Relaxed surfaces of SiHf3O8 (I-42m)

Miller indices refer to the conventional cell with roughly a = 4.9 Å, c = 10.3 Å. A slab's termination, or an adsorbate's site, needn't be the most stable one. Unless it was free, the lattice is the bulk crystal's, which may come from another functional.

A (100) slab (15 Hf, 40 O and 5 Si atoms), relaxed in r2SCAN+rVV10:
60
Lattice="4.9246 0 0 0 10.3721 0 0 0 26.8459" pbc="T T F"
O 1.166 5.872 7.397
O 3.587 3.576 7.498
O 4.016 0.624 7.603
O 0.877 8.828 7.62
Hf 2.71 2.025 8.332
Hf 1.978 7.309 8.429
Si 0.1 10.01 8.428
Hf 4.823 4.775 8.469
O 3.894 6.712 9.017
O 1.326 0.511 9.156
O 0.993 3.191 9.202
O 4.072 9.36 9.636
O 3.533 1.569 10.013
O 1.347 5.865 9.96
O 3.558 4.231 10.119
O 1.566 8.373 10.142
Hf 4.732 7.593 10.788
Hf 2.531 10.22 10.923
Hf 4.921 2.603 11.013
Si 2.424 5.076 10.951
O 1.59 1.625 11.756
O 1.395 4.227 11.928
O 3.379 6.062 11.865
O 3.488 8.659 11.954
O 4.032 0.84 12.348
O 0.854 6.819 12.424
O 3.919 3.5 12.533
O 1.136 9.483 12.479
Si 0.08 0.007 13.398
Hf 2.334 2.566 13.428
Hf 4.845 5.193 13.398
Hf 2.334 7.82 13.367
O 1.136 0.902 14.316
O 3.919 6.885 14.262
O 0.854 3.567 14.371
O 4.032 9.545 14.448
O 3.488 1.727 14.842
O 3.379 4.323 14.931
O 1.395 6.159 14.868
O 1.59 8.76 15.04
Si 2.424 5.309 15.845
Hf 4.921 7.783 15.782
Hf 2.531 0.166 15.873
Hf 4.732 2.792 16.008
O 1.566 2.012 16.653
O 3.558 6.154 16.676
O 1.347 4.521 16.836
O 3.533 8.817 16.783
O 4.072 1.026 17.159
O 0.993 7.194 17.594
O 1.326 9.874 17.639
O 3.894 3.673 17.779
Hf 4.823 5.611 18.327
Si 0.1 0.376 18.368
Hf 1.978 3.076 18.367
Hf 2.71 8.361 18.464
O 0.877 1.557 19.175
O 4.016 9.762 19.193
O 3.587 6.809 19.297
O 1.166 4.514 19.398

A (103) slab (12 Hf, 32 O and 4 Si atoms), relaxed in r2SCAN+rVV10 with the first 18 atoms held:
48
Lattice="4.9246 0 0 -2.4623 9.0256 0 0 0 25.97" pbc="T T F"
O 1.526 8.168 10.962
O 3.399 2.218 11.058
Hf 2.462 0.439 11.179
O 0.998 5.645 11.76
Hf 2.462 3.944 11.886
O 0.998 2.244 12.012
Hf 2.462 7.45 12.594
O -1.526 5.671 12.715
O -0.937 8.746 12.811
O 3.926 0.61 13.159
Si 0 1.929 13.301
O 3.926 3.248 13.443
O 1.526 4.137 13.791
O 0.937 7.213 13.887
Hf 0 5.434 14.009
O 0.998 1.614 14.59
Hf 0 8.94 14.716
O -1.464 7.239 14.842
O -1.384 8.775 7.505
O 1.616 2.446 7.909
O 3.106 6.218 7.934
O -0.832 3.392 8.108
Si 1.916 0.897 8.218
Hf 2.512 4.452 8.446
O 3.394 0.476 8.791
Hf 2.446 7.788 8.948
O 0.986 6.216 9.17
O 1.03 0.783 9.735
Hf -0.041 2.601 9.67
O 1.476 3.81 10.069
O -1.064 4.698 10.299
Si 0.016 5.98 10.447
O -1.014 7.3 10.533
Hf 2.424 3.33 15.407
O 3.445 1.564 15.644
O -0.928 4.619 15.598
O 1.512 5.489 15.93
Si 2.504 6.798 16.12
O 1.34 7.988 16.302
O 1.451 0.156 16.799
O 1.221 3.106 16.955
Hf -0.157 1.517 17.171
O -1.387 6.551 17.349
Hf 0.011 4.79 17.446
O 3.889 3.209 17.942
Hf 0.206 8.028 18
O 3.936 0.381 18.579
O 0.76 6.236 18.616

A (112) slab (12 Hf, 32 O and 4 Si atoms), relaxed in r2SCAN+rVV10 with the first 20 atoms held:
48
Lattice="6.2467 0 0 0 6.9645 0 0 0 25.8356" pbc="T T F"
O 1.513 0 10.938
O 5.521 1.412 11.135
O 5.521 5.553 11.135
Si 0 0 11.623
Hf 3.123 1.741 11.623
Hf 0 3.482 11.623
Hf 3.123 5.223 11.623
O 4.122 3.482 11.791
O 3.657 0 12.483
O 1.387 2.158 12.554
O 1.387 4.807 12.554
O 6.185 0 13.282
O 5.818 3.482 13.829
O 3.58 2.07 14.026
O 3.58 4.894 14.026
Hf 4.305 0 14.514
Hf 1.182 1.741 14.514
Si 4.305 3.482 14.514
Hf 1.182 5.223 14.514
O 2.18 0 14.682
O 3.748 0 7.632
O 3.57 3.482 8.081
O 1.23 2.061 8.231
O 1.23 4.903 8.231
Hf 2.024 0 8.714
O 6.088 0 8.718
Hf 5.006 1.714 8.73
Si 1.988 3.482 8.674
Hf 5.006 5.25 8.73
O 5.586 3.482 9.568
O 3.357 1.324 9.714
O 3.357 5.641 9.714
O 1.894 3.482 10.372
O 5.694 1.331 15.441
O 1.714 3.482 15.374
O 5.694 5.633 15.441
O 4.303 3.482 16.154
O 3.882 0 16.58
Si 2.299 0 16.68
O 1.612 1.416 16.802
O 1.612 5.549 16.802
Hf 2.512 3.482 17.445
Hf 5.424 1.742 17.477
Hf 5.424 5.223 17.477
O 0.303 3.482 17.929
O 5.928 0 18.245
O 3.694 2.133 18.295
O 3.694 4.831 18.295

A (001) slab (6 Hf, 16 O and 2 Si atoms), relaxed in r2SCAN+rVV10 with the first 8 atoms held:
24
Lattice="4.9246 0 0 0 4.9246 0 0 0 24.576" pbc="T T F"
Hf 2.462 0 10.967
Hf 0 2.462 10.967
O 0.937 0.937 11.89
O 3.988 3.988 11.89
O 3.461 1.464 12.686
O 1.464 3.461 12.686
Hf 0 0 13.56
Si 2.462 2.462 13.56
O 3.846 1.079 7.564
O 1.079 3.846 7.564
Si 0 0 8.232
Hf 2.462 2.462 8.424
O 1.02 1.02 9.125
O 3.904 3.904 9.125
O 3.382 1.543 10.093
O 1.543 3.382 10.093
O 1.456 1.456 14.407
O 3.469 3.469 14.407
O 3.969 0.955 15.266
O 0.955 3.969 15.266
Hf 2.462 0 16.145
Hf 0 2.462 16.145
O 1.34 1.34 17.099
O 3.585 3.585 17.099

A (211) slab (15 Hf, 40 O and 5 Si atoms), relaxed in r2SCAN+rVV10 with the first 24 atoms held:
60
Lattice="6.2467 0 0 0.4231 9.3459 0 0 0 26.5798" pbc="T T F"
Hf 1.182 2.034 11.322
O 5.031 2.364 11.809
O 2.548 7.892 11.797
Hf 0.423 8.048 11.86
O 3.09 5.292 12.275
O 4.79 9.191 12.319
O 0.978 3.698 12.438
Hf 5.488 4.717 12.399
O 0.648 0.587 12.617
O 5.283 6.691 12.743
Si 4.305 1.385 12.937
O 2.793 2.021 13.192
Hf 3.546 7.4 13.476
O 4.489 3.912 13.952
Hf 2.364 4.068 14.014
O 1.149 7.729 13.963
O 5.031 1.312 14.429
O 0.484 5.211 14.473
Hf 1.182 0.737 14.553
O 3.342 9.063 14.593
O 3.012 5.953 14.771
O 0.978 2.711 14.897
Si 0.423 6.751 15.092
O 5.157 7.386 15.347
O 0.747 1.03 7.724
O 3.383 2.872 7.984
O 0.464 4.657 7.999
O 6.394 7.732 8.092
Hf 1.422 2.938 8.2
Si 6.607 9.266 8.632
O 4.692 0.512 9.096
Hf 5.865 6.056 9.157
O 3.239 6.487 9.611
O 0.158 2.515 9.704
Hf 4.303 2.601 9.705
O 2.408 3.837 10.144
O 1.253 9.091 10.051
Hf 3.596 8.608 10.234
O 4.958 4.596 10.389
O 5.296 7.62 10.428
O 2.839 1.323 10.469
Si 2.555 5.414 10.67
O 0.967 6.011 10.787
Hf 5.478 3.478 15.892
Hf 4.353 0.24 16.07
O 0.668 9.288 16.247
O 2.472 1.325 16.269
O 3.219 3.789 16.301
O 1.336 6.716 16.446
Hf 3.554 6.24 16.704
O 4.99 1.914 16.974
Si 2.184 2.751 17.146
O 5.287 5.334 17.092
O 0.891 3.772 17.281
O 3.573 8.275 17.347
Hf 1.88 9.277 17.837
Hf 0.783 5.923 18.155
O 2.668 5.632 18.382
O 1.979 1.792 18.512
O 0.85 7.832 18.793

A (101) slab (9 Hf, 24 O and 3 Si atoms), relaxed in r2SCAN+rVV10 with the first 12 atoms held:
36
Lattice="4.9246 0 0 -2.4623 5.7409 0 0 0 27.5282" pbc="T T F"
O 0.937 4.483 11.949
Hf 0 2.573 12.078
O 0.937 0.662 12.208
O 3.461 1.155 13.026
Hf 2.462 4.915 13.191
O -0.937 3.68 13.641
O 1.464 2.734 13.776
Si 2.462 1.516 14.303
O 1.464 0.299 14.83
O 1.526 5.094 14.965
Hf 0 3.859 15.415
O 3.461 1.878 15.58
O 3.878 0.352 7.231
O 0.851 2.811 7.463
Hf 0.263 4.628 7.89
Hf -0.068 1.444 8.551
O -1.372 3.245 8.645
O 1.529 0.161 9.025
O 1.427 4.699 9.482
Si 2.54 3.534 9.905
O 1.535 2.347 10.428
O 4.015 1.439 10.461
Hf 2.439 0.256 10.933
O -1.419 4.018 11.141
Hf -0.015 0.506 16.521
O 0.984 2.413 16.504
O -1.482 4.375 16.679
O 1.032 4.876 17.65
Hf 2.376 3.075 17.832
O 3.873 1.702 17.938
O 1.175 0.459 18.495
Si 0.013 5.221 18.968
O -0.762 3.816 19.397
Hf -0.147 1.798 19.623
O 1.613 2.735 19.609
O 3.419 0.241 20.068

A (111) slab (21 Hf, 56 O and 7 Si atoms), relaxed in r2SCAN+rVV10 with the first 30 atoms held:
84
Lattice="6.9645 0 0 -3.4822 10.941 0 0 0 26.6954" pbc="T T F"
O 1.325 0.475 11.611
O 5.64 0.475 11.611
O 0 5.086 11.67
O 3.482 7.828 11.804
Hf -1.741 6.82 11.905
Hf 1.741 6.82 11.905
O 1.412 2.979 12.452
O 5.553 2.979 12.452
O 0 7.563 12.593
Si 0 3.808 12.73
Hf 3.482 3.808 12.73
O 0 10.212 12.696
O 2.158 5.391 13.262
O 4.807 5.391 13.262
O 3.482 10.002 13.32
O 3.482 1.803 13.454
Hf 1.741 0.796 13.555
Hf 5.223 0.796 13.555
O -2.07 7.896 14.102
O 2.07 7.896 14.102
O 0 1.538 14.244
O 0 4.187 14.347
Hf 0 8.724 14.381
Si 3.482 8.724 14.381
O -1.325 10.308 14.912
O 1.325 10.308 14.912
O 3.482 3.978 14.971
O 0 6.719 15.105
Hf -1.741 5.712 15.206
Hf 1.741 5.712 15.206
O -2.084 9.491 7.42
O 2.084 9.491 7.42
O 0 6.22 7.804
Hf 0 10.777 8.093
O 2.111 1.194 8.234
O 4.854 1.194 8.234
Si 3.482 9.815 8.195
O 3.482 6.103 8.283
Hf -1.64 7.509 8.384
Hf 1.64 7.509 8.384
O 0 8.673 8.547
O 2.033 4.045 9.206
O 4.931 4.045 9.206
O 3.482 8.439 9.183
Si 3.482 4.836 9.404
O 3.482 10.937 9.371
Hf 0 4.822 9.519
O 0 2.783 9.948
O -1.318 6.465 9.982
O 1.318 6.465 9.982
O 3.482 0.01 10.09
Hf 1.776 1.823 10.078
Hf 5.189 1.823 10.078
O 3.482 2.552 10.87
O -1.435 8.927 10.907
O 1.435 8.927 10.907
O 3.482 5.284 11.025
Si 0 9.686 11.161
Hf 3.482 9.81 11.182
O 2.078 1.902 15.904
O 4.886 1.902 15.904
O 3.482 6.434 15.954
O 3.482 9.107 15.972
Hf 0 2.613 16.203
Si 3.482 2.764 16.169
O -1.311 4.312 16.506
O 1.311 4.312 16.506
O 0 8.829 16.5
Hf -1.708 10.545 16.935
Hf 1.708 10.545 16.935
Si 0 7.338 17.011
O 0 0.661 17.063
O -1.384 6.647 17.361
O 1.384 6.647 17.361
O 3.482 0.256 17.649
O 3.482 3.396 17.718
Hf 3.482 7.765 17.723
O -2.102 9.069 18.199
O 2.102 9.069 18.199
O 0 3.153 18.257
Hf 1.626 4.668 18.403
Hf 5.339 4.668 18.403
O 3.482 5.777 18.801
O 0 5.413 19.293

A (105) slab (18 Hf, 48 O and 6 Si atoms), relaxed in r2SCAN+rVV10 with the first 27 atoms held:
72
Lattice="4.9246 0 0 -2.4623 13.3593 0 0 0 26.6687" pbc="T T F"
Hf 0 7.302 11.264
O 1.464 11.588 11.323
O 0.937 9.066 11.522
Si 2.462 12.847 11.741
O 3.399 3.269 11.961
O 3.926 0.747 12.16
Hf 2.462 5.033 12.219
O -1.464 8.889 12.46
O 1.526 1.542 12.689
O -0.937 6.254 12.706
Hf 0 10.578 12.697
O -1.464 12.267 12.935
Hf 0 2.764 13.175
O 1.464 7.049 13.235
O 0.937 4.528 13.433
Si 2.462 8.309 13.653
O 0.937 12.09 13.873
Hf 2.462 0.495 14.131
O 1.464 9.568 14.071
O 3.461 4.351 14.372
O 3.988 1.716 14.618
Hf 0 6.04 14.609
O -0.937 10.363 14.6
O 3.461 7.728 14.846
O 1.464 2.511 15.147
Hf 2.462 11.585 15.087
O -1.526 13.349 15.345
O 3.522 7.133 7.594
O -1.296 12.739 7.857
O -0.969 9.81 8.383
Si -0.643 8.259 8.474
O 1.03 4.743 8.589
Hf 0.184 0.817 8.71
O 1.501 10.78 8.806
Hf 2.302 6.205 8.93
O 1.586 2.097 8.961
O 0.856 7.784 8.959
Hf -0.14 11.779 9.159
O 4.081 2.717 9.425
O 3.362 0.185 9.509
Si 0.098 4.018 9.742
O 3.429 7.937 9.947
O 3.91 5.273 10.098
Hf 2.358 9.829 10.235
O 0.949 0.078 10.504
Hf 2.526 1.817 10.689
O 1.595 6.207 10.837
O -0.961 10.87 10.783
O 1.062 3.606 11.03
Si 2.42 3.783 15.532
O 0.916 7.515 15.744
O 1.399 5.018 15.984
Hf -0.149 9.17 16.073
O 1.042 13.048 16.288
O 1.401 10.478 16.37
Hf 0.063 1.391 16.59
O -1.047 5.919 16.686
O 3.43 3.204 16.752
O -1.142 11.37 17.125
Hf 2.198 7.037 17.186
O -1.507 8.691 17.458
Si 0.026 12.549 17.52
O 0.955 3.007 17.722
O 1.642 0.548 17.88
Hf -0.041 4.722 17.941
O 1.021 8.701 18.087
Hf 2.152 10.261 18.136
O 4.099 1.198 18.373
Hf 2.696 2.448 18.566
O 1.349 5.943 18.57
O 0.913 11.771 18.662
O 3.66 3.989 19.317
